Relaxed structures: P-421m BaSe3(001) on I-42m Cu2ZnGeS4(001)

1 cell of BaSe3(001) on 2 of Cu2ZnGeS4(001), with [100] along [110]; the film is strained by +1.8% and +1.8% in the plane and −1.0% along its normal. The learned potential PET-MAD placed the film on the substrate, for up to three pairs of terminations. DFT then relaxed up to 6 Å on each side of the interface, with the rest of the substrate held and the rest of the film rigid, and the same atoms of each slab alone.

The interface (12 Ba, 20 Cu, 10 Ge, 40 S, 36 Se and 10 Zn atoms), relaxed in r2SCAN+rVV10:
128
Lattice="5.2623 5.2623 0 -5.2623 5.2623 0 0 0 64.8" pbc="T T F"
Cu -2.64 5.267 6.597
Cu 2.623 5.267 6.597
S 1.218 1.538 6.855
S -1.231 3.737 6.854
S 1.218 6.801 6.855
S -1.231 8.999 6.854
Zn -0.003 0.003 8.187
Ge -2.634 2.635 8.232
Ge 2.628 2.635 8.232
Zn -0.003 5.266 8.187
S -3.903 3.926 9.585
S 1.359 3.926 9.585
S -1.363 6.61 9.585
S 3.899 6.61 9.585
Cu 0.004 2.632 10.862
Cu -2.63 5.265 10.888
Cu 2.632 5.265 10.888
Cu 0.004 7.895 10.862
S 1.276 1.276 12.182
S -1.276 3.986 12.182
S 3.986 3.986 12.182
S 1.276 6.538 12.182
Ge 0 0 13.527
Zn -2.631 2.631 13.527
Zn 2.631 2.631 13.527
Ge 0 5.262 13.527
S -1.276 1.276 14.873
S -3.986 3.986 14.873
S 1.276 3.986 14.873
S -1.276 6.538 14.873
Cu 0 2.631 16.172
Cu -2.631 5.262 16.172
Cu 2.631 5.262 16.172
Cu 0 7.894 16.172
S 1.355 1.355 17.472
S -1.355 3.907 17.472
S 3.907 3.907 17.472
S 1.355 6.617 17.472
Zn 0 0 18.817
Ge -2.631 2.631 18.817
Ge 2.631 2.631 18.817
Zn 0 5.262 18.817
S -1.355 1.355 20.163
S -3.907 3.907 20.163
S 1.355 3.907 20.163
S -1.355 6.617 20.163
Cu 0 2.631 21.462
Cu -2.631 5.262 21.462
Cu 2.631 5.262 21.462
Cu 0 7.894 21.462
S 1.276 1.276 22.762
S -1.276 3.986 22.762
S 3.986 3.986 22.762
S 1.276 6.538 22.762
Ge 0 0 24.108
Zn -2.631 2.631 24.108
Zn 2.631 2.631 24.108
Ge 0 5.262 24.108
S -1.276 1.276 25.453
S -3.986 3.986 25.453
S 1.276 3.986 25.453
S -1.276 6.538 25.453
Cu 2.645 5.244 26.74
Cu 0.001 2.633 26.757
Cu -2.642 5.274 26.759
Cu 0.007 7.883 26.773
S -1.332 3.943 28.042
S 1.358 6.569 28.036
S 1.359 1.373 28.062
S 3.897 3.9 28.06
Ge -2.595 2.609 29.336
Ge 2.614 2.658 29.442
Zn 0.019 10.501 29.405
Zn -0.02 5.284 29.482
S -1.24 1.462 30.721
S 1.263 8.959 30.652
S 1.273 3.839 30.847
S -1.347 6.712 30.818
Cu -2.874 5.349 31.564
Cu 2.336 5.6 31.567
Se 1.118 6.418 33.393
Se -4.11 5.412 33.565
Se 1.242 8.535 34.69
Ba -1.439 5.96 35.304
Ba 3.74 5.973 35.296
Se 1.17 3.325 36.049
Se -0.854 3.315 37.313
Se 3.209 3.322 37.291
Se -4.092 5.309 37.524
Se 1.175 6.579 37.526
Se 1.178 8.583 38.844
Ba -1.457 5.943 39.523
Ba 3.808 5.943 39.526
Se 1.174 3.312 40.241
Se -0.819 3.326 41.564
Se 3.169 3.3 41.562
Se -4.074 5.306 41.67
Se 1.163 6.579 41.672
Se 1.18 8.574 42.99
Ba -1.457 5.943 43.71
Ba 3.808 5.943 43.713
Se 1.174 3.312 44.429
Se 3.169 3.3 45.749
Se -0.819 3.326 45.751
Se -4.074 5.306 45.858
Se 1.163 6.579 45.859
Se 1.18 8.574 47.177
Ba -1.457 5.943 47.897
Ba 3.808 5.943 47.9
Se 1.174 3.312 48.616
Se -0.819 3.326 49.938
Se 3.169 3.3 49.936
Se -4.074 5.306 50.045
Se 1.163 6.579 50.046
Se 1.18 8.574 51.364
Ba -1.457 5.943 52.084
Ba 3.808 5.943 52.087
Se 1.174 3.312 52.803
Se -0.848 3.315 54.089
Se 3.196 3.318 54.089
Se -4.088 5.355 54.269
Se 1.177 6.534 54.281
Se 1.187 8.58 55.496
Ba -1.456 5.952 56.328
Ba 3.809 5.956 56.333
Se 1.173 3.318 56.814
Se -0.756 3.329 58.202
Se 3.109 3.321 58.196

The strained slab of P-421m BaSe3(001) alone (12 Ba and 36 Se atoms), relaxed in r2SCAN+rVV10:
48
Lattice="5.2623 5.2623 0 -5.2623 5.2623 0 0 0 38.4" pbc="T T F"
Se -4.082 5.228 6.827
Se 1.18 6.609 6.826
Se 1.179 8.549 8.207
Ba -1.452 5.923 8.648
Ba 3.811 5.926 8.649
Se 1.179 3.293 9.457
Se -0.84 3.292 10.703
Se 3.199 3.292 10.701
Se -4.084 5.284 10.934
Se 1.181 6.559 10.937
Se 1.178 8.553 12.256
Ba -1.453 5.922 12.918
Ba 3.812 5.921 12.921
Se 1.178 3.291 13.636
Se -0.815 3.305 14.959
Se 3.173 3.279 14.957
Se -4.07 5.285 15.065
Se 1.167 6.558 15.066
Se 1.184 8.553 16.385
Ba -1.453 5.922 17.105
Ba 3.812 5.921 17.108
Se 1.178 3.291 17.823
Se -0.815 3.305 19.146
Se 3.173 3.279 19.144
Se -4.07 5.285 19.253
Se 1.167 6.558 19.254
Se 1.184 8.553 20.572
Ba -1.453 5.922 21.292
Ba 3.812 5.921 21.295
Se 1.178 3.291 22.011
Se -0.815 3.305 23.333
Se 3.173 3.279 23.331
Se -4.07 5.285 23.44
Se 1.167 6.558 23.441
Se 1.184 8.553 24.759
Ba -1.453 5.922 25.479
Ba 3.812 5.921 25.483
Se 1.178 3.291 26.198
Se -0.844 3.294 27.484
Se 3.199 3.297 27.484
Se -4.084 5.334 27.664
Se 1.181 6.513 27.676
Se 1.191 8.559 28.891
Ba -1.452 5.931 29.723
Ba 3.813 5.935 29.728
Se 1.177 3.297 30.209
Se -0.752 3.308 31.597
Se 3.113 3.3 31.59
